Relaxed structures: Fm-3m ScSb(100) on Fm-3m CdO(100)

5 cells of ScSb(100) on 8 of CdO(100), with [031] along [001]; the film is strained by +1.4% and +1.4% in the plane and −0.3% along its normal. The learned potential PET-MAD placed the film on the substrate, for up to three pairs of terminations. DFT then relaxed up to 6 Å on each side of the interface, with the rest of the substrate held and the rest of the film rigid, and the same atoms of each slab alone.

The interface (80 Cd, 80 O, 20 Sb and 20 Sc atoms), relaxed in r2SCAN+rVV10:
200
Lattice="6.6548 6.6548 0 -6.6548 6.6548 0 0 0 46.08" pbc="T T F"
Cd -1.663 1.662 6.578
O 0 3.326 6.571
O 3.327 3.326 6.571
Cd -4.99 4.989 6.578
Cd -1.663 4.989 6.578
Cd 1.665 4.989 6.578
O -3.328 6.654 6.571
O 0 6.654 6.571
O 3.327 6.654 6.571
O 6.654 6.654 6.571
Cd -4.99 8.317 6.578
Cd -1.663 8.317 6.578
Cd 1.665 8.317 6.578
O 0 9.981 6.571
O 3.327 9.981 6.571
Cd -1.663 11.644 6.578
O 1.66 1.662 8.914
Cd -0.003 3.325 8.902
Cd 3.325 3.325 8.902
O -1.668 4.989 8.914
O 1.66 4.989 8.914
O 4.987 4.989 8.914
Cd -3.33 6.653 8.902
Cd -0.003 6.653 8.902
Cd 3.325 6.652 8.902
Cd 6.652 6.652 8.902
O -1.668 8.317 8.914
O 1.66 8.317 8.914
O 4.987 8.317 8.914
Cd -0.003 9.98 8.902
Cd 3.325 9.98 8.902
O 1.66 11.644 8.914
O 0 0 11.242
Cd -1.664 1.664 11.242
Cd 1.664 1.664 11.242
O -3.327 3.327 11.242
O 0 3.327 11.242
O 3.327 3.327 11.242
Cd -4.991 4.991 11.242
Cd -1.664 4.991 11.242
Cd 1.664 4.991 11.242
Cd 4.991 4.991 11.242
O -3.327 6.655 11.242
O 0 6.655 11.242
O 3.327 6.655 11.242
Cd -1.664 8.319 11.242
Cd 1.664 8.319 11.242
O 0 9.982 11.242
Cd 0 0 13.595
O -1.664 1.664 13.595
O 1.664 1.664 13.595
Cd -3.327 3.327 13.595
Cd 0 3.327 13.595
Cd 3.327 3.327 13.595
O -4.991 4.991 13.595
O -1.664 4.991 13.595
O 1.664 4.991 13.595
O 4.991 4.991 13.595
Cd -3.327 6.655 13.595
Cd 0 6.655 13.595
Cd 3.327 6.655 13.595
O -1.664 8.319 13.595
O 1.664 8.319 13.595
Cd 0 9.982 13.595
O 0 0 15.948
Cd -1.664 1.664 15.948
Cd 1.664 1.664 15.948
O -3.327 3.327 15.948
O 0 3.327 15.948
O 3.327 3.327 15.948
Cd -4.991 4.991 15.948
Cd -1.664 4.991 15.948
Cd 1.664 4.991 15.948
Cd 4.991 4.991 15.948
O -3.327 6.655 15.948
O 0 6.655 15.948
O 3.327 6.655 15.948
Cd -1.664 8.319 15.948
Cd 1.664 8.319 15.948
O 0 9.982 15.948
Cd 0 0 18.301
O -1.664 1.664 18.301
O 1.664 1.664 18.301
Cd -3.327 3.327 18.301
Cd 0 3.327 18.301
Cd 3.327 3.327 18.301
O -4.991 4.991 18.301
O -1.664 4.991 18.301
O 1.664 4.991 18.301
O 4.991 4.991 18.301
Cd -3.327 6.655 18.301
Cd 0 6.655 18.301
Cd 3.327 6.655 18.301
O -1.664 8.319 18.301
O 1.664 8.319 18.301
Cd 0 9.982 18.301
O 0 0 20.653
Cd -1.664 1.664 20.653
Cd 1.664 1.664 20.653
O -3.327 3.327 20.653
O 0 3.327 20.653
O 3.327 3.327 20.653
Cd -4.991 4.991 20.653
Cd -1.664 4.991 20.653
Cd 1.664 4.991 20.653
Cd 4.991 4.991 20.653
O -3.327 6.655 20.653
O 0 6.655 20.653
O 3.327 6.655 20.653
Cd -1.664 8.319 20.653
Cd 1.664 8.319 20.653
O 0 9.982 20.653
Cd 0 0 23.006
O -1.664 1.664 23.006
O 1.664 1.664 23.006
Cd -3.327 3.327 23.006
Cd 0 3.327 23.006
Cd 3.327 3.327 23.006
O -4.991 4.991 23.006
O -1.664 4.991 23.006
O 1.664 4.991 23.006
O 4.991 4.991 23.006
Cd -3.327 6.655 23.006
Cd 0 6.655 23.006
Cd 3.327 6.655 23.006
O -1.664 8.319 23.006
O 1.664 8.319 23.006
Cd 0 9.982 23.006
O 0.001 3.327 25.242
Cd -1.683 4.994 25.259
Cd 1.667 5.01 25.259
Cd -4.971 8.316 25.259
Cd 4.99 8.298 25.258
O -3.327 6.654 25.402
O 3.328 6.654 25.402
O -0.027 6.806 25.43
Cd -1.664 8.346 25.369
Cd 1.637 8.317 25.368
O -3.175 10.009 25.431
O 3.177 9.954 25.429
Cd -1.635 11.646 25.368
Cd 1.665 11.617 25.367
O 0.029 13.157 25.43
O 0.002 9.982 25.864
O -1.639 1.681 27.444
O 1.646 1.687 27.445
O -1.644 4.968 27.444
O 1.642 4.971 27.445
Cd 0.001 3.328 27.522
Cd -3.329 6.651 27.729
Cd 3.33 6.651 27.729
Cd 0.078 0.205 27.779
Cd -3.121 3.248 27.777
Cd 3.125 3.401 27.78
Cd -0.076 6.451 27.778
Cd 0.005 9.984 28.054
O -4.53 4.818 28.409
O 5.162 5.445 28.406
O 1.502 7.857 28.407
O -2.119 8.478 28.405
Sc -4.123 4.755 30.336
Sc 5.226 5.846 30.334
Sc 1.441 7.451 30.334
Sc -2.519 8.539 30.333
Sb 2.612 4.578 30.609
Sb -1.25 5.925 30.609
Sb -5.391 7.369 30.609
Sb 4.056 8.718 30.609
Sb 0.005 9.975 30.821
Sc 0.007 3.319 30.913
Sc 2.707 4.655 33.549
Sc -1.329 6.016 33.549
Sc -5.308 7.275 33.549
Sc 3.966 8.635 33.549
Sb -3.981 4.654 33.554
Sb 5.328 5.983 33.554
Sb 1.345 7.307 33.554
Sb -2.656 8.637 33.554
Sc 0.009 9.973 33.636
Sb 0.009 3.318 33.693
Sb 2.67 4.649 36.466
Sb -1.323 5.98 36.466
Sb -5.316 7.311 36.466
Sb 4.001 8.642 36.466
Sb 0.008 9.972 36.466
Sc 0.012 3.317 36.55
Sc -3.981 4.648 36.55
Sc 5.335 5.979 36.55
Sc 1.342 7.31 36.55
Sc -2.65 8.641 36.55
Sc 2.669 4.654 39.283
Sc -1.324 5.985 39.283
Sc -5.316 7.316 39.283
Sc 4 8.647 39.283
Sc 0.007 9.977 39.283
Sb 0.009 3.32 39.562
Sb -3.983 4.651 39.562
Sb 5.333 5.982 39.562
Sb 1.34 7.313 39.562
Sb -2.652 8.644 39.562

The strained slab of Fm-3m ScSb(100) alone (20 Sb and 20 Sc atoms), relaxed in r2SCAN+rVV10:
40
Lattice="6.6548 6.6548 0 -6.6548 6.6548 0 0 0 22.4" pbc="T T F"
Sb 2.675 4.647 6.704
Sb -1.318 5.978 6.704
Sb -5.311 7.309 6.704
Sb 4.006 8.64 6.704
Sb 0.013 9.971 6.704
Sc 0.012 3.317 6.961
Sc -3.98 4.648 6.961
Sc 5.336 5.978 6.961
Sc 1.345 7.31 6.961
Sc -2.649 8.641 6.961
Sc 2.676 4.644 9.685
Sc -1.317 5.975 9.685
Sc -5.31 7.306 9.685
Sc 4.006 8.637 9.685
Sc 0.014 9.968 9.685
Sb 0.013 3.313 9.796
Sb -3.979 4.644 9.796
Sb 5.337 5.975 9.796
Sb 1.344 7.306 9.796
Sb -2.648 8.637 9.796
Sb 2.675 4.639 12.627
Sb -1.317 5.97 12.627
Sb -5.31 7.301 12.627
Sb 4.006 8.632 12.627
Sb 0.014 9.963 12.627
Sc 0.017 3.308 12.711
Sc -3.976 4.639 12.711
Sc 5.341 5.97 12.711
Sc 1.348 7.301 12.711
Sc -2.645 8.632 12.711
Sc 2.675 4.644 15.444
Sc -1.318 5.976 15.444
Sc -5.311 7.306 15.444
Sc 4.006 8.637 15.444
Sc 0.013 9.968 15.444
Sb 0.015 3.311 15.722
Sb -3.978 4.642 15.722
Sb 5.339 5.973 15.722
Sb 1.346 7.304 15.722
Sb -2.647 8.635 15.722
